Relaxed surfaces of PtNi2Cu2Al5 (R-3m)

Miller indices refer to the conventional cell with roughly a = 4.2 Å, c = 25.5 Å. A slab's termination, or an adsorbate's site, needn't be the most stable one. Unless it was free, the lattice is the bulk crystal's, which may come from another functional.

A (11-20) slab (25 Al, 10 Cu, 10 Ni and 5 Pt atoms), relaxed in r2SCAN:
50
Lattice="7.1926 0 0 2.3975 8.5304 0 0 0 22.5253" pbc="T T F"
Al 2.379 0.946 6.963
Al 7.211 7.584 6.963
Pt 0 0 7.123
Cu 4.781 1.728 7.084
Al 7.235 2.649 7.082
Al 2.355 5.881 7.082
Cu 4.809 6.803 7.084
Al 4.795 4.265 7.155
Ni 2.436 3.411 7.297
Ni 7.154 5.119 7.297
Al 6.017 0.935 9.125
Al 3.573 7.596 9.125
Pt 3.596 0 9.182
Cu 1.261 1.744 9.179
Al 3.645 2.636 9.196
Ni 6.01 3.426 9.247
Al 1.199 4.265 9.203
Ni 3.58 5.104 9.247
Al 5.945 5.894 9.196
Cu 8.329 6.786 9.179
Pt 0 0 11.263
Al 2.426 0.931 11.263
Cu 4.863 1.747 11.263
Al 7.238 2.644 11.263
Ni 2.423 3.426 11.263
Al 4.795 4.265 11.263
Ni 7.167 5.104 11.263
Al 2.352 5.886 11.263
Cu 4.727 6.784 11.263
Al 7.164 7.599 11.263
Pt 3.596 0 13.343
Cu 1.261 1.744 13.346
Al 3.645 2.636 13.329
Ni 6.01 3.426 13.279
Al 1.199 4.265 13.323
Ni 3.58 5.104 13.279
Al 5.945 5.894 13.329
Cu 8.329 6.786 13.346
Al 6.017 0.935 13.401
Al 3.573 7.596 13.401
Ni 2.436 3.411 15.229
Ni 7.154 5.119 15.229
Pt 0 0 15.402
Cu 4.781 1.728 15.441
Al 7.235 2.649 15.443
Al 4.795 4.265 15.37
Al 2.355 5.881 15.443
Cu 4.809 6.803 15.441
Al 2.379 0.946 15.562
Al 7.211 7.584 15.562

A (11-20) slab with H added as an adsorbate (25 Al, 10 Cu, 1 H, 10 Ni and 5 Pt atoms), relaxed in r2SCAN with the first 30 atoms held:
51
Lattice="7.1926 0 0 2.3975 8.5304 0 0 0 22.5253" pbc="T T F"
Al 2.379 0.946 5.713
Al 7.211 7.584 5.713
Cu 4.781 1.728 5.834
Al 7.235 2.649 5.832
Al 2.355 5.881 5.832
Cu 4.809 6.803 5.834
Pt 0 0 5.873
Al 4.795 4.265 5.905
Ni 2.436 3.411 6.047
Ni 7.154 5.119 6.047
Pt 3.596 0 7.932
Al 6.017 0.935 7.875
Cu 1.261 1.744 7.929
Al 3.645 2.636 7.946
Al 5.945 5.894 7.946
Cu 8.329 6.786 7.929
Al 3.573 7.596 7.875
Ni 6.01 3.426 7.997
Al 1.199 4.265 7.953
Ni 3.58 5.104 7.997
Pt 0 0 10.013
Al 2.426 0.931 10.013
Cu 4.863 1.747 10.013
Al 7.238 2.644 10.013
Ni 2.423 3.426 10.013
Al 4.795 4.265 10.013
Ni 7.167 5.104 10.013
Al 2.352 5.886 10.013
Cu 4.727 6.784 10.013
Al 7.164 7.599 10.013
Ni 6.012 3.434 12.047
Al 1.2 4.266 12.013
Ni 3.581 5.105 12.05
Pt 3.597 0.003 12.111
Al 6.007 0.933 12.136
Cu 1.259 1.751 12.109
Al 3.635 2.645 12.096
Al 5.96 5.893 12.095
Cu 8.341 6.781 12.109
Al 3.589 7.606 12.133
Ni 2.351 3.475 14.007
Ni 7.246 5.061 14.007
Al 4.804 4.269 14.115
Pt 2.402 8.529 14.139
Cu 4.77 1.72 14.192
Al 7.183 2.599 14.161
Al 2.419 5.939 14.16
Cu 4.824 6.82 14.194
Al 2.374 0.962 14.316
Al 7.217 7.586 14.308
H 1.331 4.454 14.941

A (11-20) slab with H added as an adsorbate (25 Al, 10 Cu, 1 H, 10 Ni and 5 Pt atoms), relaxed in r2SCAN with the first 30 atoms held:
51
Lattice="7.1926 0 0 2.3975 8.5304 0 0 0 22.5253" pbc="T T F"
Al 2.379 0.946 5.713
Al 7.211 7.584 5.713
Cu 4.781 1.728 5.834
Al 7.235 2.649 5.832
Al 2.355 5.881 5.832
Cu 4.809 6.803 5.834
Pt 0 0 5.873
Al 4.795 4.265 5.905
Ni 2.436 3.411 6.047
Ni 7.154 5.119 6.047
Pt 3.596 0 7.932
Al 6.017 0.935 7.875
Cu 1.261 1.744 7.929
Al 3.645 2.636 7.946
Al 5.945 5.894 7.946
Cu 8.329 6.786 7.929
Al 3.573 7.596 7.875
Ni 6.01 3.426 7.997
Al 1.199 4.265 7.953
Ni 3.58 5.104 7.997
Pt 0 0 10.013
Al 2.426 0.931 10.013
Cu 4.863 1.747 10.013
Al 7.238 2.644 10.013
Ni 2.423 3.426 10.013
Al 4.795 4.265 10.013
Ni 7.167 5.104 10.013
Al 2.352 5.886 10.013
Cu 4.727 6.784 10.013
Al 7.164 7.599 10.013
Al 3.646 2.636 12.027
Ni 6.008 3.416 12.045
Pt 3.579 0.015 12.131
Al 6.012 0.929 12.137
Cu 1.261 1.746 12.108
Al 1.203 4.256 12.077
Ni 3.577 5.089 12.052
Al 5.951 5.899 12.065
Cu 8.323 6.78 12.107
Al 3.555 7.579 12.142
Ni 2.512 3.35 14.016
Ni 7.157 5.104 13.974
Al 4.832 4.309 14.08
Cu 4.769 1.73 14.174
Al 7.225 2.643 14.185
Al 2.346 5.862 14.195
Cu 4.798 6.804 14.187
Pt 9.55 8.518 14.153
Al 2.313 0.863 14.277
Al 7.2 7.544 14.321
H 3.277 2.316 15.041

A (11-20) slab with H added as an adsorbate (25 Al, 10 Cu, 1 H, 10 Ni and 5 Pt atoms), relaxed in r2SCAN with the first 30 atoms held:
51
Lattice="7.1926 0 0 2.3975 8.5304 0 0 0 22.5253" pbc="T T F"
Al 2.379 0.946 5.713
Al 7.211 7.584 5.713
Cu 4.781 1.728 5.834
Al 7.235 2.649 5.832
Al 2.355 5.881 5.832
Cu 4.809 6.803 5.834
Pt 0 0 5.873
Al 4.795 4.265 5.905
Ni 2.436 3.411 6.047
Ni 7.154 5.119 6.047
Pt 3.596 0 7.932
Al 6.017 0.935 7.875
Cu 1.261 1.744 7.929
Al 3.645 2.636 7.946
Al 5.945 5.894 7.946
Cu 8.329 6.786 7.929
Al 3.573 7.596 7.875
Ni 6.01 3.426 7.997
Al 1.199 4.265 7.953
Ni 3.58 5.104 7.997
Pt 0 0 10.013
Al 2.426 0.931 10.013
Cu 4.863 1.747 10.013
Al 7.238 2.644 10.013
Ni 2.423 3.426 10.013
Al 4.795 4.265 10.013
Ni 7.167 5.104 10.013
Al 2.352 5.886 10.013
Cu 4.727 6.784 10.013
Al 7.164 7.599 10.013
Al 3.648 2.641 12.026
Pt 3.591 0.014 12.129
Al 6.02 0.937 12.136
Cu 1.267 1.757 12.096
Ni 6.008 3.422 12.06
Al 1.212 4.261 12.086
Ni 3.59 5.1 12.053
Al 5.953 5.903 12.058
Cu 8.317 6.784 12.106
Al 3.557 7.595 12.145
Ni 2.528 3.34 14.027
Ni 7.146 5.118 13.977
Al 4.835 4.307 14.087
Cu 4.769 1.708 14.179
Al 7.259 2.647 14.188
Al 2.338 5.874 14.177
Cu 4.793 6.793 14.178
Pt 9.539 8.529 14.154
Al 2.315 0.867 14.278
Al 7.191 7.56 14.336
H 3.78 2.964 15.018

A (11-20) slab with CH3 added as an adsorbate (25 Al, 1 C, 10 Cu, 3 H, 10 Ni and 5 Pt atoms), relaxed in r2SCAN with the first 30 atoms held:
54
Lattice="7.1926 0 0 2.3975 8.5304 0 0 0 22.5253" pbc="T T F"
Al 2.379 0.946 5.713
Al 7.211 7.584 5.713
Cu 4.781 1.728 5.834
Al 7.235 2.649 5.832
Al 2.355 5.881 5.832
Cu 4.809 6.803 5.834
Pt 0 0 5.873
Al 4.795 4.265 5.905
Ni 2.436 3.411 6.047
Ni 7.154 5.119 6.047
Pt 3.596 0 7.932
Al 6.017 0.935 7.875
Cu 1.261 1.744 7.929
Al 3.645 2.636 7.946
Al 5.945 5.894 7.946
Cu 8.329 6.786 7.929
Al 3.573 7.596 7.875
Ni 6.01 3.426 7.997
Al 1.199 4.265 7.953
Ni 3.58 5.104 7.997
Pt 0 0 10.013
Al 2.426 0.931 10.013
Cu 4.863 1.747 10.013
Al 7.238 2.644 10.013
Ni 2.423 3.426 10.013
Al 4.795 4.265 10.013
Ni 7.167 5.104 10.013
Al 2.352 5.886 10.013
Cu 4.727 6.784 10.013
Al 7.164 7.599 10.013
Al 3.635 2.64 12.045
Ni 6.011 3.427 12
Al 1.205 4.284 12.037
Ni 3.578 5.103 12.005
Al 6.014 0.945 12.147
Cu 1.243 1.773 12.052
Al 5.949 5.89 12.071
Al 3.585 7.59 12.092
Cu 8.309 6.828 12.178
Pt 6.028 8.503 12.26
Ni 2.426 3.437 13.947
Ni 7.196 5.086 13.933
Cu 4.756 1.814 14.112
Al 4.809 4.293 14.106
Cu 4.779 6.799 14.114
Pt 2.45 8.509 14.092
Al 7.222 2.649 14.17
Al 2.391 5.87 14.185
Al 2.338 1.028 14.257
Al 7.268 7.533 14.575
C 6.89 7.822 16.519
H 4.683 0.319 16.833
H 5.874 7.549 16.806
H 7.578 7.169 17.063

A (11-20) slab with CH3 added as an adsorbate (25 Al, 1 C, 10 Cu, 3 H, 10 Ni and 5 Pt atoms), relaxed in r2SCAN with the first 30 atoms held:
54
Lattice="7.1926 0 0 2.3975 8.5304 0 0 0 22.5253" pbc="T T F"
Al 2.379 0.946 5.713
Al 7.211 7.584 5.713
Cu 4.781 1.728 5.834
Al 7.235 2.649 5.832
Al 2.355 5.881 5.832
Cu 4.809 6.803 5.834
Pt 0 0 5.873
Al 4.795 4.265 5.905
Ni 2.436 3.411 6.047
Ni 7.154 5.119 6.047
Pt 3.596 0 7.932
Al 6.017 0.935 7.875
Cu 1.261 1.744 7.929
Al 3.645 2.636 7.946
Al 5.945 5.894 7.946
Cu 8.329 6.786 7.929
Al 3.573 7.596 7.875
Ni 6.01 3.426 7.997
Al 1.199 4.265 7.953
Ni 3.58 5.104 7.997
Pt 0 0 10.013
Al 2.426 0.931 10.013
Cu 4.863 1.747 10.013
Al 7.238 2.644 10.013
Ni 2.423 3.426 10.013
Al 4.795 4.265 10.013
Ni 7.167 5.104 10.013
Al 2.352 5.886 10.013
Cu 4.727 6.784 10.013
Al 7.164 7.599 10.013
Ni 6.009 3.429 11.975
Al 6.01 0.927 12.085
Al 3.628 2.633 12.085
Al 1.208 4.239 12.079
Ni 3.579 5.087 12.05
Al 5.95 5.894 12.057
Cu 8.326 6.766 12.085
Al 3.559 7.568 12.13
Pt 3.569 0.019 12.181
Cu 1.263 1.721 12.154
Ni 7.156 5.086 13.961
Cu 4.843 1.654 14.111
Al 7.142 2.646 14.126
Ni 2.418 3.396 14.07
Al 4.83 4.258 14.052
Pt 9.538 8.512 14.105
Al 2.34 5.875 14.186
Cu 4.787 6.77 14.16
Al 7.201 7.5 14.295
Al 2.305 0.867 14.369
C 2.729 2.048 15.997
H 2.605 3.155 16.018
H 3.705 1.855 16.446
H 1.947 1.677 16.668

A (1 0 -1 10) slab (25 Al, 10 Cu, 10 Ni and 5 Pt atoms), relaxed in r2SCAN:
50
Lattice="4.1527 0 0 0 14.713 0 0 0 22.7202" pbc="T T F"
Al 0 13.189 7.012
Al 0 1.614 7.089
Cu 2.076 0.029 7.159
Al 0 4.499 7.181
Al 0 7.302 7.242
Cu 2.076 8.725 7.219
Al 0 10.199 7.152
Pt 2.076 11.722 7.231
Ni 2.076 3.022 7.345
Ni 2.076 5.95 7.391
Al 2.076 1.504 9.182
Al 2.076 4.506 9.242
Pt 0 14.672 9.243
Cu 0 2.995 9.265
Al 2.076 7.389 9.321
Ni 0 8.822 9.344
Al 2.076 10.21 9.307
Cu 0 11.683 9.294
Al 2.076 13.153 9.268
Ni 0 5.945 9.351
Al 0 4.478 11.333
Al 0 7.43 11.337
Ni 2.076 11.724 11.331
Cu 2.076 14.635 11.346
Al 0 1.383 11.387
Pt 2.076 2.93 11.36
Cu 2.076 5.938 11.374
Ni 2.076 8.849 11.39
Al 0 10.287 11.36
Al 0 13.143 11.383
Cu 0 8.89 13.426
Al 2.076 10.363 13.413
Ni 0 11.751 13.376
Al 2.076 13.184 13.4
Ni 0 14.629 13.369
Al 2.076 1.354 13.478
Cu 0 2.865 13.455
Al 2.076 4.356 13.538
Pt 0 5.901 13.477
Al 2.076 7.42 13.452
Ni 2.076 14.624 15.329
Ni 2.076 2.838 15.375
Al 0 1.361 15.539
Pt 2.076 8.852 15.49
Cu 2.076 11.848 15.501
Al 0 13.272 15.478
Al 0 4.247 15.632
Cu 2.076 5.832 15.562
Al 0 10.374 15.569
Al 0 7.385 15.708

A (1 0 -1 10) slab with H added as an adsorbate (50 Al, 20 Cu, 1 H, 20 Ni and 10 Pt atoms), relaxed in r2SCAN with the first 60 atoms held:
101
Lattice="8.3053 0 0 0 14.713 0 0 0 22.7202" pbc="T T F"
Al 0 1.614 5.839
Al 4.153 1.614 5.839
Al 0 13.189 5.762
Al 4.153 13.189 5.762
Cu 2.076 0.029 5.909
Cu 6.229 0.029 5.909
Al 0 4.499 5.931
Al 4.153 4.499 5.931
Al 0 10.199 5.902
Al 4.153 10.199 5.902
Al 0 7.302 5.992
Al 4.153 7.302 5.992
Cu 2.076 8.725 5.969
Cu 6.229 8.725 5.969
Pt 2.076 11.722 5.981
Pt 6.229 11.722 5.981
Ni 2.076 3.022 6.095
Ni 6.229 3.022 6.095
Ni 2.076 5.95 6.141
Ni 6.229 5.95 6.141
Al 2.076 1.504 7.932
Al 6.229 1.504 7.932
Cu 0 2.995 8.015
Cu 4.153 2.995 8.015
Al 2.076 4.506 7.992
Al 6.229 4.506 7.992
Cu 0 11.683 8.044
Cu 4.153 11.683 8.044
Al 2.076 13.153 8.018
Al 6.229 13.153 8.018
Pt 0 14.672 7.993
Pt 4.153 14.672 7.993
Ni 0 5.945 8.101
Ni 4.153 5.945 8.101
Al 2.076 7.389 8.071
Al 6.229 7.389 8.071
Ni 0 8.822 8.094
Ni 4.153 8.822 8.094
Al 2.076 10.21 8.057
Al 6.229 10.21 8.057
Al 0 1.383 10.137
Al 4.153 1.383 10.137
Pt 2.076 2.93 10.11
Pt 6.229 2.93 10.11
Al 0 4.478 10.083
Al 4.153 4.478 10.083
Cu 2.076 5.938 10.124
Cu 6.229 5.938 10.124
Al 0 7.43 10.087
Al 4.153 7.43 10.087
Ni 2.076 8.849 10.14
Ni 6.229 8.849 10.14
Al 0 10.287 10.11
Al 4.153 10.287 10.11
Ni 2.076 11.724 10.081
Ni 6.229 11.724 10.081
Al 0 13.143 10.133
Al 4.153 13.143 10.133
Cu 2.076 14.635 10.096
Cu 6.229 14.635 10.096
Ni 0.004 11.755 12.132
Ni 4.15 11.753 12.129
Al 6.229 13.18 12.143
Ni 0.006 14.627 12.145
Ni 4.148 14.637 12.142
Al 2.07 1.344 12.173
Al 6.235 1.351 12.208
Cu 0.004 2.869 12.217
Cu 4.145 2.851 12.228
Pt 0.009 5.881 12.243
Pt 4.145 5.888 12.236
Al 2.075 7.421 12.19
Al 6.232 7.412 12.196
Cu 0 8.891 12.179
Cu 4.154 8.889 12.181
Al 2.077 10.366 12.159
Al 6.229 10.363 12.157
Al 2.078 13.189 12.163
Al 2.079 4.336 12.32
Al 6.226 4.359 12.282
Ni 6.224 2.85 14.123
Ni 6.226 14.607 14.074
Ni 2.074 14.704 14.114
Ni 2.077 2.725 14.158
Pt 2.077 8.85 14.238
Pt 6.229 8.854 14.237
Al 0.007 13.266 14.235
Al 4.15 13.257 14.223
Al 4.229 1.35 14.277
Al 8.233 1.356 14.269
Cu 6.233 5.825 14.317
Cu 2.077 5.869 14.313
Al 0.002 10.373 14.323
Al 4.153 10.373 14.323
Cu 2.077 11.836 14.264
Cu 6.232 11.842 14.253
Al 0.012 4.238 14.385
Al 4.146 4.254 14.38
Al 4.158 7.389 14.459
Al 8.302 7.391 14.458
H 2.4 1.327 15.07

A (1 0 -1 10) slab with H added as an adsorbate (50 Al, 20 Cu, 1 H, 20 Ni and 10 Pt atoms), relaxed in r2SCAN with the first 60 atoms held:
101
Lattice="8.3053 0 0 0 14.713 0 0 0 22.7202" pbc="T T F"
Al 0 1.614 5.839
Al 4.153 1.614 5.839
Al 0 13.189 5.762
Al 4.153 13.189 5.762
Cu 2.076 0.029 5.909
Cu 6.229 0.029 5.909
Al 0 4.499 5.931
Al 4.153 4.499 5.931
Al 0 10.199 5.902
Al 4.153 10.199 5.902
Al 0 7.302 5.992
Al 4.153 7.302 5.992
Cu 2.076 8.725 5.969
Cu 6.229 8.725 5.969
Pt 2.076 11.722 5.981
Pt 6.229 11.722 5.981
Ni 2.076 3.022 6.095
Ni 6.229 3.022 6.095
Ni 2.076 5.95 6.141
Ni 6.229 5.95 6.141
Al 2.076 1.504 7.932
Al 6.229 1.504 7.932
Cu 0 2.995 8.015
Cu 4.153 2.995 8.015
Al 2.076 4.506 7.992
Al 6.229 4.506 7.992
Cu 0 11.683 8.044
Cu 4.153 11.683 8.044
Al 2.076 13.153 8.018
Al 6.229 13.153 8.018
Pt 0 14.672 7.993
Pt 4.153 14.672 7.993
Ni 0 5.945 8.101
Ni 4.153 5.945 8.101
Al 2.076 7.389 8.071
Al 6.229 7.389 8.071
Ni 0 8.822 8.094
Ni 4.153 8.822 8.094
Al 2.076 10.21 8.057
Al 6.229 10.21 8.057
Al 0 1.383 10.137
Al 4.153 1.383 10.137
Pt 2.076 2.93 10.11
Pt 6.229 2.93 10.11
Al 0 4.478 10.083
Al 4.153 4.478 10.083
Cu 2.076 5.938 10.124
Cu 6.229 5.938 10.124
Al 0 7.43 10.087
Al 4.153 7.43 10.087
Ni 2.076 8.849 10.14
Ni 6.229 8.849 10.14
Al 0 10.287 10.11
Al 4.153 10.287 10.11
Ni 2.076 11.724 10.081
Ni 6.229 11.724 10.081
Al 0 13.143 10.133
Al 4.153 13.143 10.133
Cu 2.076 14.635 10.096
Cu 6.229 14.635 10.096
Al 2.085 10.368 12.144
Ni 0.004 11.745 12.133
Ni 4.162 11.748 12.136
Al 2.081 13.185 12.149
Al 6.236 13.184 12.147
Ni 0.005 14.629 12.123
Ni 4.162 14.627 12.124
Al 2.085 1.345 12.215
Al 6.235 1.358 12.227
Cu 0.02 2.86 12.207
Cu 4.151 2.872 12.203
Pt 4.18 5.903 12.198
Pt 8.298 5.893 12.23
Al 2.077 7.396 12.229
Al 6.24 7.434 12.186
Cu 0.019 8.9 12.18
Cu 4.155 8.885 12.176
Al 6.235 10.354 12.165
Al 6.233 4.345 12.28
Al 2.083 4.385 12.316
Ni 2.081 2.816 14.11
Ni 6.241 2.846 14.135
Ni 2.085 14.626 14.08
Ni 6.238 14.626 14.077
Cu 6.195 5.854 14.248
Pt 2.082 8.895 14.226
Cu 2.088 11.835 14.246
Al 0.011 13.27 14.228
Al 4.161 13.272 14.226
Al 0.007 1.357 14.299
Al 4.163 1.36 14.291
Pt 6.245 8.822 14.255
Al 4.179 10.365 14.325
Al 8.302 10.372 14.336
Cu 6.239 11.846 14.251
Al 4.163 4.246 14.382
Al 8.297 4.264 14.369
Al 0.027 7.357 14.449
Cu 2.079 5.776 14.485
Al 4.139 7.383 14.45
H 0.708 5.808 15.44

A (1 0 -1 10) slab with CH3 added as an adsorbate (50 Al, 1 C, 20 Cu, 3 H, 20 Ni and 10 Pt atoms), relaxed in r2SCAN with the first 60 atoms held:
104
Lattice="8.3053 0 0 0 14.713 0 0 0 22.7202" pbc="T T F"
Al 0 1.614 5.839
Al 4.153 1.614 5.839
Al 0 13.189 5.762
Al 4.153 13.189 5.762
Cu 2.076 0.029 5.909
Cu 6.229 0.029 5.909
Al 0 4.499 5.931
Al 4.153 4.499 5.931
Al 0 10.199 5.902
Al 4.153 10.199 5.902
Al 0 7.302 5.992
Al 4.153 7.302 5.992
Cu 2.076 8.725 5.969
Cu 6.229 8.725 5.969
Pt 2.076 11.722 5.981
Pt 6.229 11.722 5.981
Ni 2.076 3.022 6.095
Ni 6.229 3.022 6.095
Ni 2.076 5.95 6.141
Ni 6.229 5.95 6.141
Al 2.076 1.504 7.932
Al 6.229 1.504 7.932
Cu 0 2.995 8.015
Cu 4.153 2.995 8.015
Al 2.076 4.506 7.992
Al 6.229 4.506 7.992
Cu 0 11.683 8.044
Cu 4.153 11.683 8.044
Al 2.076 13.153 8.018
Al 6.229 13.153 8.018
Pt 0 14.672 7.993
Pt 4.153 14.672 7.993
Ni 0 5.945 8.101
Ni 4.153 5.945 8.101
Al 2.076 7.389 8.071
Al 6.229 7.389 8.071
Ni 0 8.822 8.094
Ni 4.153 8.822 8.094
Al 2.076 10.21 8.057
Al 6.229 10.21 8.057
Al 0 1.383 10.137
Al 4.153 1.383 10.137
Pt 2.076 2.93 10.11
Pt 6.229 2.93 10.11
Al 0 4.478 10.083
Al 4.153 4.478 10.083
Cu 2.076 5.938 10.124
Cu 6.229 5.938 10.124
Al 0 7.43 10.087
Al 4.153 7.43 10.087
Ni 2.076 8.849 10.14
Ni 6.229 8.849 10.14
Al 0 10.287 10.11
Al 4.153 10.287 10.11
Ni 2.076 11.724 10.081
Ni 6.229 11.724 10.081
Al 0 13.143 10.133
Al 4.153 13.143 10.133
Cu 2.076 14.635 10.096
Cu 6.229 14.635 10.096
Al 2.064 10.376 12.129
Al 6.241 10.376 12.129
Ni 0 11.76 12.123
Ni 4.153 11.753 12.138
Al 2.076 13.191 12.144
Al 6.23 13.191 12.144
Ni 0 14.636 12.121
Ni 4.153 14.622 12.116
Al 2.087 1.347 12.22
Al 6.218 1.347 12.22
Cu 0 2.815 12.177
Cu 4.153 2.883 12.215
Pt 4.152 5.87 12.169
Al 2.088 7.412 12.214
Al 6.217 7.412 12.215
Cu 0 8.862 12.223
Cu 4.152 8.914 12.17
Al 2.054 4.351 12.264
Al 6.251 4.351 12.264
Pt 0 5.953 12.398
Ni 2.086 2.832 14.114
Ni 6.22 2.833 14.114
Ni 2.077 14.625 14.078
Ni 6.229 14.625 14.078
Pt 2.093 8.911 14.194
Pt 6.212 8.914 14.194
Cu 2.078 11.853 14.24
Cu 6.227 11.853 14.239
Al 0 13.275 14.227
Al 4.153 13.28 14.228
Al 0 1.352 14.289
Al 4.153 1.355 14.29
Al 0.001 4.179 14.323
Cu 2.116 5.788 14.258
Cu 6.191 5.786 14.26
Al 0.001 10.4 14.318
Al 4.152 10.393 14.342
Al 4.153 4.255 14.392
Al 4.153 7.382 14.433
Al 0.001 7.472 14.765
C 8.298 6.959 16.69
H 0.881 6.396 16.983
H 7.413 6.387 16.974
H 8.29 7.894 17.258
